Relaxed point defects in GaInTe2 (P63mc)

Each is one defect in a periodic cell, named by the atoms that it adds and removes. Nearby atoms may have rearranged, and its site needn't be the most stable one. Unless it was free, the lattice is the bulk crystal's, which may come from another functional.

One Te vacancy (Ga14In14Te27, charge +2), loosely relaxed in r2SCAN+rVV10:
55
Lattice="8.3788 7.2562 0 -2.0947 10.8844 0 0 0 17.2947" pbc="T T T"
Te 2.125 6.086 1.577
Te 6.255 6.077 1.554
Te -0.032 9.65 1.571
Te 4.119 9.694 1.579
Te 2.095 13.324 1.583
Te 6.293 13.319 1.556
Ga 4.193 14.54 2.836
Ga 0.003 7.208 2.875
Ga 4.201 7.312 2.88
Ga 1.998 10.906 2.877
Ga 2.574 3.945 3.039
Ga 5.776 11.165 3.002
Ga 6.253 17.544 3.03
In 0.002 7.263 5.498
In 4.175 7.284 5.502
In 2.057 10.891 5.495
In 4.18 14.526 5.479
In 2.15 3.676 5.611
In 6.215 10.934 5.575
In 6.259 18.063 5.598
Te -0.011 2.424 6.831
Te 6.226 6.031 6.977
Te 2.092 6.099 6.986
Te 0.021 9.664 6.983
Te 4.149 9.683 6.965
Te 2.136 13.286 6.968
Te 6.283 13.354 6.959
Te 0.003 4.82 10.315
Te 4.192 4.823 10.329
Te 2.107 8.464 10.311
Te 6.299 8.461 10.309
Te 0.006 12.097 10.309
Te 4.2 12.085 10.324
Te 6.298 15.71 10.309
Ga 2.106 3.618 11.537
Ga 0.026 7.244 11.515
Ga 4.214 7.251 11.517
Ga -2.07 10.872 11.512
Ga 2.109 10.878 11.52
Ga 6.303 10.871 11.53
Ga 4.214 14.504 11.523
In 2.107 3.612 14.147
In 0.021 7.234 14.127
In 4.226 7.255 14.129
In -2.074 10.876 14.122
In 2.093 10.886 14.132
In 6.3 10.872 14.141
In 4.208 14.505 14.132
Te 0.008 4.819 15.594
Te 4.2 4.834 15.573
Te 2.11 8.455 15.562
Te 6.314 8.459 15.591
Te -0.008 12.084 15.599
Te 4.19 12.084 15.573
Te 6.3 15.712 15.567

One Te vacancy (Ga14In14Te27, charge -2), relaxed in r2SCAN+rVV10:
55
Lattice="8.3788 7.2562 0 -2.0947 10.8844 0 0 0 17.2947" pbc="T T T"
Te -0.078 2.355 1.542
Te 2.016 5.972 1.745
Te 6.21 6.041 1.669
Te 0.002 9.649 1.702
Te 4.065 9.633 1.652
Te 6.244 13.328 1.66
Te 2.033 13.296 1.796
Ga -0.073 7.238 2.932
Ga 4.104 7.227 2.893
Ga 8.337 7.238 2.942
Ga 6.211 10.823 2.916
Ga 4.159 14.524 2.899
Ga 1.889 3.536 2.992
Ga 2.053 10.855 2.971
In 0.376 0.446 5.542
In 4.161 7.2 5.514
In 6.827 10.924 5.531
In 4.198 14.658 5.51
In 1.342 3.208 5.556
In -0.035 7.257 5.563
In 2.257 10.953 5.594
Te 6.51 6.282 6.813
Te 4.461 9.682 6.832
Te 1.956 13.481 6.804
Te 2.039 5.852 6.868
Te 0.145 9.673 6.992
Te 6.203 13.357 6.994
Te -0.002 4.814 10.28
Te 4.204 4.838 10.263
Te 2.121 8.462 10.275
Te 6.313 8.472 10.309
Te 0.003 12.098 10.282
Te 4.183 12.084 10.265
Te 6.291 15.732 10.294
Ga 2.121 3.63 11.504
Ga 4.215 7.239 11.502
Ga 0.025 7.253 11.485
Ga -2.061 10.888 11.533
Ga 2.116 10.877 11.504
Ga 6.286 10.892 11.523
Ga 4.205 14.502 11.495
In 2.118 3.615 14.122
In 0.02 7.243 14.098
In 4.206 7.245 14.113
In -2.075 10.885 14.143
In 2.105 10.88 14.122
In 6.294 10.878 14.139
In 4.203 14.503 14.113
Te 0.015 4.834 15.569
Te 4.2 4.826 15.577
Te 2.098 8.45 15.559
Te 6.278 8.451 15.581
Te 0.017 12.085 15.593
Te 4.189 12.09 15.584
Te 6.299 15.707 15.563

One Te vacancy (Ga14In14Te27, charge +1, atomic moments summing to 0.4 μB), relaxed in r2SCAN+rVV10:
55
Lattice="8.3788 7.2562 0 -2.0947 10.8844 0 0 0 17.2947" pbc="T T T"
Te 2.086 6.069 1.624
Te 6.28 6.111 1.616
Te -0.06 9.693 1.625
Te 6.298 13.314 1.617
Te 4.166 9.674 1.655
Te 2.067 13.346 1.667
Ga 2.196 3.751 2.941
Ga -0.017 7.232 2.87
Ga 4.163 7.282 2.894
Ga 2.035 10.903 2.87
Ga 6.202 10.931 2.88
Ga 4.216 14.547 2.856
Ga 6.244 17.788 3.03
In -0.018 7.278 5.487
In 4.166 7.269 5.503
In 2.063 10.889 5.478
In 6.258 10.91 5.507
In 4.188 14.544 5.477
In 2.049 3.643 5.551
In 8.348 7.281 5.62
Te 4.168 9.691 6.932
Te 2.098 13.317 6.908
Te 6.273 13.328 6.938
Te -0.037 2.455 6.983
Te 6.24 6.047 6.979
Te 2.073 6.074 6.953
Te 0.007 9.678 6.966
Te 0.008 4.826 10.304
Te 4.197 4.834 10.318
Te 2.111 8.462 10.313
Te 6.297 8.461 10.309
Te 0.015 12.092 10.304
Te 4.196 12.083 10.306
Te 6.304 15.711 10.319
Ga 2.115 3.619 11.524
Ga 0.038 7.236 11.522
Ga 4.22 7.254 11.526
Ga -2.063 10.88 11.517
Ga 2.116 10.878 11.524
Ga 6.308 10.877 11.52
Ga 4.214 14.498 11.516
In 2.114 3.617 14.136
In 0.03 7.225 14.136
In 4.229 7.258 14.139
In -2.068 10.882 14.126
In 2.1 10.881 14.138
In 6.301 10.879 14.132
In 4.209 14.5 14.123
Te 0.011 4.809 15.597
Te 4.21 4.832 15.57
Te 2.109 8.456 15.573
Te 6.319 8.467 15.589
Te 0.001 12.091 15.597
Te 4.195 12.087 15.576
Te 6.3 15.709 15.554

One Te vacancy (Ga14In14Te27, charge -1, atomic moments summing to 0.6 μB), relaxed in r2SCAN+rVV10:
55
Lattice="8.3788 7.2562 0 -2.0947 10.8844 0 0 0 17.2947" pbc="T T T"
Te -0.048 2.387 1.512
Te 2.031 6.01 1.738
Te 6.248 6.045 1.696
Te 4.142 9.645 1.729
Te 0.01 9.68 1.715
Te 6.259 13.304 1.703
Te 2.05 13.307 1.779
Ga 4.129 7.215 2.924
Ga -0.056 7.27 2.932
Ga 8.351 7.3 2.9
Ga 6.299 10.828 2.915
Ga 4.164 14.524 2.916
Ga 1.928 3.566 2.952
Ga 2.078 10.877 2.974
In 0.237 0.452 5.516
In 1.441 3.248 5.538
In 4.14 7.148 5.536
In -0.07 7.305 5.55
In 4.19 14.625 5.523
In 6.751 10.791 5.553
In 2.219 10.942 5.592
Te 1.935 13.465 6.833
Te 1.972 5.856 6.865
Te 6.48 6.252 6.862
Te 4.39 9.637 6.863
Te 0.053 9.742 6.975
Te 6.226 13.282 6.957
Te 0.002 4.816 10.287
Te 4.206 4.841 10.274
Te 2.113 8.464 10.268
Te 6.312 8.473 10.301
Te -0.003 12.098 10.281
Te 4.189 12.087 10.274
Te 6.294 15.72 10.294
Ga 2.123 3.626 11.502
Ga 0.029 7.251 11.489
Ga 4.214 7.25 11.496
Ga -2.066 10.879 11.521
Ga 2.114 10.877 11.495
Ga 6.292 10.886 11.519
Ga 4.207 14.502 11.501
In 2.118 3.618 14.114
In 0.023 7.246 14.1
In 4.208 7.245 14.106
In -2.071 10.876 14.13
In 2.116 10.878 14.108
In 6.294 10.879 14.13
In 4.207 14.501 14.117
Te 0.014 4.834 15.558
Te 4.201 4.828 15.568
Te 2.106 8.456 15.554
Te 6.287 8.45 15.563
Te 0.023 12.085 15.569
Te 4.192 12.087 15.58
Te 6.302 15.706 15.564

One Ga vacancy (Ga13In14Te28, charge -3), loosely relaxed in r2SCAN+rVV10:
55
Lattice="8.3788 7.2562 0 -2.0947 10.8844 0 0 0 17.2947" pbc="T T T"
Te 2.043 6.079 1.734
Te 0.021 9.702 1.74
Te 6.223 6.068 1.758
Te 4.239 9.693 1.78
Te 2.06 13.284 1.775
Te 6.244 13.385 1.771
Te -0.004 2.401 1.88
Ga 2.036 3.67 2.941
Ga 4.165 7.225 2.931
Ga -0.019 7.351 2.937
Ga 2.063 10.839 2.933
Ga 6.331 10.945 2.943
Ga 4.102 14.599 2.936
In 6.25 18.027 4.378
In 6.296 10.904 5.548
In 2.038 3.651 5.555
In 4.182 7.215 5.556
In -0.027 7.351 5.566
In 2.026 10.869 5.553
In 4.152 14.589 5.555
Te -0.016 2.234 6.743
Te 6.371 6.141 6.885
Te -0.125 9.777 6.914
Te 2.049 6.068 7.017
Te 4.171 9.683 6.963
Te 2.084 13.318 6.982
Te 6.262 13.331 6.99
Te 0.008 4.808 10.285
Te 4.212 4.83 10.264
Te 2.116 8.45 10.297
Te 6.317 8.454 10.286
Te 0.018 12.072 10.273
Te 4.198 12.078 10.343
Te 6.304 15.71 10.297
Ga 2.133 3.612 11.512
Ga 0.031 7.227 11.512
Ga 4.233 7.234 11.511
Ga -2.054 10.875 11.51
Ga 2.101 10.86 11.523
Ga 6.325 10.857 11.529
Ga 4.207 14.521 11.519
In 2.131 3.619 14.142
In 0.029 7.215 14.136
In 4.217 7.229 14.134
In -2.062 10.873 14.131
In 2.099 10.861 14.138
In 6.323 10.857 14.144
In 4.198 14.517 14.14
Te 0.015 4.808 15.622
Te 4.206 4.825 15.632
Te 2.116 8.444 15.592
Te 6.309 8.44 15.599
Te 0.013 12.078 15.608
Te 4.201 12.078 15.569
Te 6.307 15.705 15.586

One Ga vacancy (Ga13In14Te28, charge -1), loosely relaxed in r2SCAN+rVV10:
55
Lattice="8.3788 7.2562 0 -2.0947 10.8844 0 0 0 17.2947" pbc="T T T"
Te 2.103 6.049 1.613
Te 4.201 9.651 1.671
Te 2.096 13.307 1.687
Te 6.283 13.318 1.672
Te -0.103 9.735 2.049
Te 0.007 2.288 2.059
Te 6.402 6.133 2.097
Ga 2.11 3.693 2.919
Ga 0.027 7.202 2.911
Ga 4.11 7.253 2.935
Ga 2.143 10.888 2.915
Ga 6.243 10.927 2.92
Ga 4.169 14.47 2.946
In 8.352 7.265 4.3
In 2.122 3.702 5.535
In 0.012 7.17 5.526
In 4.081 7.258 5.538
In 2.14 10.921 5.519
In 6.191 10.914 5.531
In 4.187 14.452 5.557
Te -0.009 2.169 6.485
Te 6.467 6.191 6.51
Te -0.22 9.792 6.48
Te 4.15 9.656 7.038
Te 2.087 13.318 7.034
Te 2.079 6.049 7.103
Te 6.298 13.286 7.051
Te 0.002 4.82 10.344
Te 4.212 4.847 10.335
Te 2.076 8.479 10.339
Te 6.296 8.455 10.312
Te -0.012 12.094 10.298
Te 6.289 15.729 10.301
Te 4.191 12.088 10.352
Ga 2.122 3.615 11.544
Ga -0.003 7.256 11.548
Ga 4.205 7.269 11.544
Ga -2.074 10.877 11.545
Ga 4.223 14.514 11.549
Ga 2.086 10.897 11.55
Ga 6.298 10.861 11.554
In 2.119 3.616 14.158
In -0.002 7.254 14.159
In 4.203 7.269 14.155
In -2.082 10.879 14.158
In 2.086 10.892 14.158
In 6.297 10.86 14.16
In 4.224 14.523 14.159
Te 0.006 4.823 15.599
Te 4.209 4.846 15.601
Te 2.087 8.47 15.601
Te 6.293 8.451 15.624
Te -0.008 12.093 15.629
Te 4.194 12.09 15.586
Te 6.297 15.729 15.634

One Ga vacancy (Ga13In14Te28, charge -2, atomic moments summing to 0.6 μB), loosely relaxed in r2SCAN+rVV10:
55
Lattice="8.3788 7.2562 0 -2.0947 10.8844 0 0 0 17.2947" pbc="T T T"
Te 2.077 6.053 1.639
Te 4.228 9.662 1.704
Te 2.071 13.285 1.716
Te 6.263 13.342 1.71
Te -0.047 9.707 1.938
Te 0.003 2.354 1.971
Te 6.319 6.097 1.963
Ga 2.079 3.687 2.922
Ga 0.016 7.24 2.919
Ga 4.12 7.237 2.922
Ga 2.125 10.854 2.916
Ga 6.28 10.935 2.928
Ga 4.129 14.51 2.931
In 8.352 7.25 4.32
In 2.094 3.688 5.54
In 0.005 7.225 5.54
In 4.11 7.241 5.534
In 2.106 10.896 5.524
In 6.239 10.911 5.537
In 4.166 14.497 5.543
Te -0.004 2.217 6.606
Te 6.433 6.174 6.627
Te -0.176 9.778 6.636
Te 4.165 9.662 7.005
Te 2.084 13.313 7.01
Te 6.278 13.308 7.022
Te 2.071 6.055 7.079
Te 0.001 4.815 10.319
Te 4.211 4.843 10.315
Te 2.092 8.474 10.328
Te 6.306 8.462 10.307
Te 0.003 12.083 10.291
Te 4.191 12.086 10.348
Te 6.29 15.729 10.302
Ga 2.12 3.615 11.535
Ga 0.007 7.247 11.531
Ga 4.217 7.262 11.534
Ga -2.065 10.884 11.538
Ga 2.092 10.889 11.549
Ga 4.214 14.519 11.542
Ga 6.306 10.866 11.553
In 2.121 3.615 14.158
In 0.008 7.238 14.151
In 4.21 7.254 14.152
In -2.073 10.876 14.157
In 2.087 10.884 14.161
In 6.307 10.857 14.165
In 4.22 14.522 14.158
Te 0.009 4.82 15.615
Te 4.21 4.837 15.614
Te 6.299 8.442 15.626
Te 2.097 8.459 15.6
Te -0.002 12.088 15.634
Te 4.196 12.088 15.587
Te 6.304 15.721 15.626

One In vacancy (Ga14In13Te28, charge -1), relaxed in r2SCAN+rVV10:
55
Lattice="8.3788 7.2562 0 -2.0947 10.8844 0 0 0 17.2947" pbc="T T T"
Te 6.116 5.947 1.571
Te 1.905 5.938 1.672
Te 4.054 9.696 1.719
Te 1.919 13.194 1.674
Te 6.272 13.203 1.716
Te -0.162 2.208 2.026
Te -0.219 9.648 2.069
Ga 3.997 7.195 2.775
Ga 4.056 14.38 2.766
Ga 2.001 3.564 3.035
Ga -0.086 7.13 3.099
Ga 2 10.887 3.089
Ga 6.121 10.856 3.076
Ga 7.971 7.018 3.167
In 4.324 7.291 5.344
In 4.334 14.628 5.335
In 2.074 3.599 5.649
Te 7.082 6.525 5.68
In 0.144 7.366 5.71
In 6.382 10.91 5.692
In 2.141 10.962 5.701
Te -0.038 9.834 6.931
Te 2.345 6.079 6.964
Te 4.255 9.601 6.982
Te 6.295 13.428 6.991
Te 2.297 13.514 6.956
Te 0.064 2.424 7.076
Te 0.021 4.87 10.243
Te 4.227 4.861 10.308
Te 6.295 8.444 10.276
Te 2.106 8.469 10.277
Te 0.033 12.098 10.261
Te 4.195 12.093 10.286
Te 6.293 15.735 10.276
Ga 2.114 3.627 11.461
Ga 0.03 7.26 11.499
Ga 4.2 7.278 11.525
Ga -2.056 10.891 11.486
Ga 2.113 10.875 11.504
Ga 6.325 10.887 11.451
Ga 4.228 14.514 11.507
In 2.096 3.613 14.073
In 0.018 7.262 14.113
In 4.196 7.264 14.136
In -2.079 10.876 14.099
In 2.098 10.873 14.118
In 6.304 10.876 14.066
In 4.214 14.507 14.114
Te 0 4.816 15.537
Te 4.177 4.816 15.542
Te 4.206 12.08 15.544
Te 2.086 8.465 15.603
Te 6.301 8.476 15.559
Te -0.007 12.091 15.562
Te 6.296 15.72 15.575

One interstitial Te atom (Ga14In14Te29, charge -2), loosely relaxed in r2SCAN+rVV10:
57
Lattice="8.3788 7.2562 0 -2.0947 10.8844 0 0 0 17.2947" pbc="T T T"
Te 2.044 13.672 1.253
Te 4.195 9.484 1.416
Te -0.043 9.592 1.537
Te 6.5 6.049 1.587
Te 1.989 6.11 1.666
Te 6.059 13.165 1.709
Te -0.008 2.458 1.777
Ga -0.227 7.243 2.74
Ga 4.301 7.161 2.67
Ga 2.183 3.681 2.762
Ga 6.049 10.722 2.842
Ga -1.952 10.874 2.85
Ga 3.99 14.558 2.782
Ga 2.12 9.256 3.368
Te 2.281 11.807 4.042
In -0.021 7.371 5.345
In 3.952 7.466 5.277
In 2.23 3.578 5.39
In 3.941 14.538 5.423
In 0.004 0.017 5.452
In 6.049 10.854 5.453
In 2.055 11.02 6.597
Te 6.153 13.359 6.737
Te -0.01 2.514 6.76
Te 2.017 6.083 6.792
Te 6.161 6.175 6.757
Te -0.239 9.57 7.169
Te 4.296 9.532 7.265
Te 2.023 13.682 7.429
Te 0.04 4.914 10.285
Te 2.115 8.541 10.324
Te 6.388 8.536 10.314
Te 0.029 12.177 10.343
Te 4.247 12.167 10.319
Te 4.225 4.994 10.394
Te 6.27 15.771 10.357
Ga 2.137 3.731 11.547
Ga 0.032 7.317 11.522
Ga 6.362 10.949 11.531
Ga 2.15 10.962 11.522
Ga 0.061 0.056 11.574
Ga 4.269 7.417 11.561
Ga 4.202 14.57 11.572
In 0.045 7.318 14.124
In 4.27 7.392 14.145
In 6.344 10.95 14.145
In 2.144 10.963 14.132
In 0.059 0.065 14.172
In 2.144 3.717 14.158
In 4.212 14.57 14.167
Te 0.036 4.917 15.601
Te 4.226 4.979 15.566
Te 2.12 8.539 15.564
Te 6.367 8.55 15.622
Te 4.23 12.14 15.596
Te 0.052 12.172 15.598
Te 6.322 15.76 15.575

One interstitial Te atom (Ga14In14Te29, charge -1, atomic moments summing to 0.6 μB), loosely relaxed in r2SCAN+rVV10:
57
Lattice="8.3788 7.2562 0 -2.0947 10.8844 0 0 0 17.2947" pbc="T T T"
Te 4.239 9.43 1.347
Te 6.503 6.066 1.543
Te 2.066 13.569 1.471
Te 2.008 6.066 1.645
Te -0.017 9.619 1.587
Te 0.023 2.452 1.717
Te 6.075 13.182 1.655
Ga 4.301 7.14 2.668
Ga -0.21 7.22 2.714
Ga 2.115 3.684 2.838
Ga 6.073 10.719 2.78
Ga -1.976 10.897 2.849
Ga 4.109 14.644 2.821
Ga 2.175 9.213 3.318
Te 2.649 11.781 3.932
In -0.056 7.345 5.317
In 3.958 7.462 5.269
In 8.3 7.338 5.442
In 6.036 10.889 5.392
In 2.121 3.659 5.458
In 3.99 14.613 5.455
In 1.98 11.09 6.507
Te -0.077 2.537 6.806
Te 2.001 6.15 6.812
Te 6.132 6.225 6.808
Te 6.161 13.361 6.752
Te -0.26 9.608 7.06
Te 4.23 9.598 7.181
Te 2.003 13.717 7.356
Te 0.036 4.901 10.295
Te 6.341 8.528 10.346
Te 0.032 12.171 10.338
Te 4.234 12.158 10.336
Te 6.279 15.766 10.346
Te 4.219 4.978 10.41
Te 2.122 8.534 10.354
Ga 0.029 7.306 11.528
Ga 6.353 10.947 11.544
Ga 2.142 10.957 11.545
Ga 0.059 0.052 11.552
Ga 2.13 3.715 11.558
Ga 4.249 7.38 11.607
Ga 4.21 14.568 11.575
In 0.035 7.301 14.128
In 2.13 10.948 14.149
In 2.125 3.694 14.171
In 4.254 7.355 14.207
In -2.03 10.929 14.152
In 6.341 10.939 14.153
In 4.217 14.562 14.176
Te 0.028 4.907 15.613
Te 4.214 4.912 15.614
Te 2.098 8.523 15.584
Te 6.38 8.529 15.611
Te 4.224 12.128 15.593
Te 0.042 12.151 15.608
Te 6.326 15.754 15.581

One interstitial Ga atom (Ga15In14Te28, charge +3), relaxed in r2SCAN+rVV10:
57
Lattice="8.3788 7.2562 0 -2.0947 10.8844 0 0 0 17.2947" pbc="T T T"
Te 0.01 2.422 1.617
Te 6.256 6.036 1.615
Te 2.098 6.074 1.618
Te 0.004 9.681 1.616
Te 4.206 9.667 1.617
Te 2.085 13.298 1.599
Te 6.284 13.313 1.66
Ga 2.092 3.652 2.788
Ga 8.347 7.246 2.776
Ga 0.002 7.293 2.796
Ga 2.101 10.886 2.789
Ga 6.295 10.866 2.788
Ga 4.133 14.506 2.786
Ga 4.176 7.267 2.855
In 2.122 3.714 5.391
In 0.013 7.035 5.417
In 8.289 7.227 5.374
In 2.161 10.839 5.392
In 6.065 10.976 5.406
In 4.323 14.641 5.408
In 4.181 7.259 5.47
Te 0.022 2.417 6.866
Te -0.011 9.709 6.887
Te 2.071 13.272 6.93
Te 2.114 6.052 6.988
Te 6.274 6.064 6.978
Te 4.181 9.66 6.984
Te 6.264 13.309 6.98
Ga -0.022 12.089 8.122
Te -0.012 4.848 10.304
Te 4.217 4.836 10.305
Te 2.085 8.441 10.3
Te 6.269 8.472 10.301
Te 4.225 12.087 10.305
Te 6.266 15.694 10.305
Te -0.002 12.09 10.736
Ga 4.201 7.252 11.533
Ga 2.107 3.861 11.613
Ga 8.192 7.132 11.609
Ga -0.004 7.261 11.554
Ga 2.307 10.763 11.603
Ga 6.317 10.872 11.561
Ga 4.196 14.483 11.564
In 2.103 3.682 14.219
In 4.202 7.25 14.151
In 8.34 7.229 14.216
In 0.003 7.253 14.164
In 2.143 10.851 14.209
In 6.305 10.877 14.171
In 4.194 14.501 14.175
Te 0.001 12.091 15.533
Te -0.014 4.847 15.63
Te 4.209 4.849 15.624
Te 2.099 8.431 15.609
Te 6.263 8.469 15.623
Te 4.213 12.088 15.618
Te 6.287 15.698 15.622

One interstitial Ga atom (Ga15In14Te28, charge +1), relaxed in r2SCAN+rVV10:
57
Lattice="8.3788 7.2562 0 -2.0947 10.8844 0 0 0 17.2947" pbc="T T T"
Te -0.011 2.453 1.576
Te 2.09 6.042 1.593
Te 6.243 6.029 1.582
Te 0.026 9.655 1.577
Te 4.175 9.679 1.587
Te 2.087 13.297 1.576
Te 6.271 13.301 1.584
Ga 8.361 7.256 2.665
Ga 2.089 3.625 2.789
Ga -0.024 7.24 2.788
Ga 4.157 7.272 2.795
Ga 2.084 10.897 2.797
Ga 6.249 10.89 2.796
Ga 4.165 14.497 2.791
In 8.371 7.261 5.242
In 2.147 3.648 5.394
In -0.024 7.186 5.39
In 4.116 7.311 5.4
In 2.141 10.936 5.407
In 6.202 10.906 5.406
In 4.19 14.442 5.398
Te -0.009 2.432 6.767
Te 6.271 6.049 6.755
Te 0.008 9.668 6.76
Te 2.085 6.044 6.881
Te 4.176 9.678 6.923
Te 2.095 13.315 6.911
Te 6.281 13.302 6.905
Ga 6.285 18.129 8.549
Te 4.195 4.834 10.348
Te 2.103 8.457 10.344
Te 0.01 4.83 10.354
Te 4.204 12.093 10.363
Te 6.293 8.457 10.485
Te 0.008 12.087 10.494
Te 6.293 15.708 10.497
Ga 2.112 3.684 11.617
Ga 0.072 7.223 11.615
Ga 4.161 7.218 11.609
Ga 2.166 10.839 11.611
Ga 6.309 10.929 11.615
Ga 4.151 14.485 11.623
Ga -2.073 10.873 11.779
In 2.128 3.641 14.224
In 0.036 7.235 14.222
In 4.197 7.241 14.216
In 2.124 10.86 14.214
In 6.314 10.893 14.216
In 4.192 14.512 14.227
In -2.072 10.881 14.364
Te 4.201 12.083 15.644
Te 0.02 4.822 15.664
Te 4.205 4.843 15.675
Te 2.107 8.455 15.661
Te 6.255 8.483 15.671
Te 0.058 12.112 15.674
Te 6.305 15.671 15.675

One interstitial Ga atom (Ga15In14Te28, charge +2, atomic moments summing to 0.6 μB), relaxed in r2SCAN+rVV10:
57
Lattice="8.3788 7.2562 0 -2.0947 10.8844 0 0 0 17.2947" pbc="T T T"
Te -0.016 2.429 1.619
Te 2.106 6.062 1.596
Te 6.261 6.059 1.597
Te -0.008 9.683 1.598
Te 4.178 9.666 1.595
Te 2.085 13.306 1.605
Te 6.28 13.311 1.603
Ga 2.076 3.649 2.782
Ga -0.004 7.272 2.767
Ga 4.174 7.27 2.839
Ga 8.348 7.255 2.783
Ga 2.084 10.883 2.782
Ga 6.249 10.891 2.784
Ga 4.166 14.525 2.771
In 2.089 3.693 5.381
In 0.011 7.104 5.382
In 8.298 7.222 5.384
In 2.125 10.838 5.382
In 6.103 10.96 5.398
In 4.304 14.591 5.384
In 4.18 7.259 5.454
Te -0.044 2.436 6.82
Te 2.112 13.302 6.833
Te 2.102 6.045 6.936
Te 6.264 6.049 6.938
Te -0.018 9.645 6.852
Te 4.16 9.67 6.945
Te 6.288 13.324 6.935
Ga -0.019 12.1 8.134
Te 0.004 4.844 10.323
Te 4.215 4.833 10.323
Te 2.095 8.449 10.319
Te 6.283 8.471 10.321
Te 4.219 12.084 10.324
Te 6.276 15.703 10.324
Te 0.012 12.084 10.835
Ga 4.209 7.252 11.547
Ga 2.115 3.845 11.648
Ga 8.202 7.136 11.649
Ga 0.007 7.261 11.564
Ga 2.312 10.76 11.649
Ga 6.32 10.878 11.568
Ga 4.203 14.487 11.57
In 2.114 3.687 14.245
In 8.332 7.225 14.247
In 0.01 7.252 14.174
In 4.209 7.25 14.163
In 2.16 10.838 14.246
In 6.306 10.881 14.179
In 4.204 14.498 14.181
Te -0.013 4.847 15.644
Te 4.23 4.85 15.639
Te 2.105 8.414 15.637
Te 6.258 8.479 15.643
Te 0.007 12.088 15.551
Te 4.222 12.094 15.644
Te 6.294 15.69 15.641

One interstitial In atom (Ga14In15Te28, charge +3), loosely relaxed in r2SCAN+rVV10:
57
Lattice="8.3788 7.2562 0 -2.0947 10.8844 0 0 0 17.2947" pbc="T T T"
Te -0.007 2.47 1.528
Te 6.227 6.019 1.519
Te 0.047 9.639 1.545
Te 2.103 6.036 1.595
Te 4.19 9.685 1.609
Te 2.11 13.307 1.641
Te 6.286 13.286 1.633
Ga 8.356 7.253 2.549
Ga 2.067 3.623 2.785
Ga -0.007 7.254 2.791
Ga 4.18 7.26 2.785
Ga 2.077 10.873 2.809
Ga 6.274 10.867 2.815
Ga 4.187 14.535 2.81
In 8.376 7.259 5.105
In 2.203 3.677 5.401
In -0.02 7.121 5.406
In 4.084 7.341 5.401
In 6.175 10.874 5.434
In 2.141 10.957 5.431
In 4.234 14.429 5.431
Te 0.031 2.372 6.708
Te 6.318 6.094 6.701
Te -0.051 9.674 6.7
Te 2.099 6.044 6.928
Te 2.121 13.327 6.936
Te 6.298 13.26 6.944
Te 4.15 9.675 6.964
In 0 0 8.561
Te 4.158 4.814 10.323
Te -0.002 4.861 10.31
Te 2.12 8.465 10.288
Te 4.188 12.093 10.312
Te 6.346 8.446 10.564
Te -0.056 12.039 10.561
Te 6.272 15.784 10.552
Ga 2.072 3.691 11.581
Ga 0.105 7.244 11.574
Ga 4.147 7.194 11.572
Ga 2.189 10.814 11.594
Ga 6.308 10.996 11.596
Ga 4.116 14.468 11.587
Ga -2.082 10.872 11.941
In 2.102 3.602 14.201
In 0.008 7.273 14.194
In 4.212 7.262 14.194
In 2.113 10.874 14.219
In 6.291 10.88 14.215
In 4.209 14.512 14.213
In -2.075 10.873 14.503
Te 0.01 4.844 15.618
Te 4.186 4.833 15.621
Te 2.104 8.444 15.641
Te 6.225 8.502 15.72
Te 0.084 12.126 15.732
Te 4.197 12.099 15.656
Te 6.294 15.627 15.733

One interstitial In atom (Ga14In15Te28, charge +1), relaxed in r2SCAN+rVV10:
57
Lattice="8.3788 7.2562 0 -2.0947 10.8844 0 0 0 17.2947" pbc="T T T"
Te -0.013 2.451 1.534
Te 2.088 6.037 1.525
Te 6.23 6.025 1.541
Te 0.026 9.651 1.534
Te 4.174 9.677 1.522
Te 2.086 13.289 1.506
Te 6.264 13.302 1.513
Ga 8.356 7.249 2.602
Ga 2.099 3.624 2.719
Ga -0.027 7.224 2.715
Ga 4.139 7.277 2.73
Ga 2.091 10.898 2.731
Ga 6.238 10.897 2.725
Ga 4.158 14.481 2.723
In 8.369 7.255 5.166
In 2.174 3.665 5.315
In -0.026 7.15 5.308
In 4.081 7.327 5.325
In 2.164 10.944 5.332
In 6.175 10.929 5.326
In 4.176 14.409 5.323
Te -0.011 2.462 6.633
Te 6.24 6.033 6.63
Te 0.032 9.645 6.636
Te 2.08 6.043 6.826
Te 6.274 13.311 6.85
Te 4.181 9.678 6.867
Te 2.083 13.307 6.859
In -2.092 10.877 8.564
Te 0.022 4.824 10.411
Te 4.205 4.838 10.41
Te 2.105 8.451 10.403
Te 4.208 12.09 10.42
Te 6.273 8.48 10.608
Te 0.037 12.099 10.608
Te 6.298 15.681 10.613
Ga 2.125 3.705 11.692
Ga 0.096 7.202 11.69
Ga 4.145 7.21 11.689
Ga 2.191 10.825 11.684
Ga 6.314 10.964 11.697
Ga 4.138 14.468 11.696
Ga -2.068 10.874 11.863
In 2.132 3.661 14.29
In 0.046 7.231 14.288
In 4.187 7.239 14.287
In 2.142 10.856 14.278
In 6.315 10.919 14.29
In 4.181 14.508 14.293
In -2.072 10.886 14.435
Te 0.024 4.825 15.734
Te 4.212 4.846 15.743
Te 2.104 8.46 15.726
Te 6.253 8.493 15.715
Te 0.069 12.117 15.711
Te 4.199 12.091 15.717
Te 6.301 15.669 15.717
